Relaxed point defects in CaAu3Si (P4/nmm)

Each is one defect in a periodic cell, named by the atoms that it adds and removes. Nearby atoms may have rearranged, and its site needn't be the most stable one. Unless it was free, the lattice is the bulk crystal's, which may come from another functional.

One interstitial H atom (Au24Ca8HSi8), relaxed in r2SCAN with the lattice free:
41
Lattice="6.1292 -6.1005 5.4333 6.1005 -6.1292 -5.4333 6.1421 6.1421 -5.4015" pbc="T T T"
Si 10.676 -1.564 -9.309
Au 12.437 -2.889 -8.16
Au 9.351 0.197 -8.16
Au 12.243 0.003 -7.993
H 9.448 -2.792 -6.416
Au 10.718 -1.522 -6.238
Ca 10.697 -4.618 -5.336
Ca 7.622 -1.542 -5.336
Au 7.584 -4.656 -4.549
Au 13.77 -4.526 -4.55
Au 7.714 1.53 -4.55
Si 10.734 -7.619 -3.904
Si 4.621 -1.506 -3.904
Si 10.744 -1.496 -3.879
Au 9.153 -6.138 -2.75
Au 6.101 -3.087 -2.75
Au 12.431 -6.243 -2.682
Au 9.191 -3.049 -2.688
Au 12.263 0.023 -2.721
Au 5.997 0.191 -2.682
Au 12.237 -9.179 -2.633
Au 12.144 -3.162 -2.646
Au 9.077 -0.096 -2.646
Au 3.061 -0.002 -2.633
Si 7.661 -4.579 -1.493
Si 13.808 -4.564 -1.46
Si 7.676 1.568 -1.46
Au 10.668 -7.57 -0.82
Au 4.67 -1.571 -0.82
Au 10.777 -1.462 -0.792
Ca 10.679 -10.672 0.01
Ca 7.629 -7.609 0.029
Ca 4.63 -4.611 0.029
Ca 10.75 -4.546 0.041
Ca 1.568 -1.56 0.01
Ca 7.694 -1.49 0.041
Au 7.688 -4.552 0.842
Au 9.078 -9.033 2.738
Au 3.207 -3.161 2.738
Au 9.152 -3.088 2.659
Si 7.597 -4.643 3.984
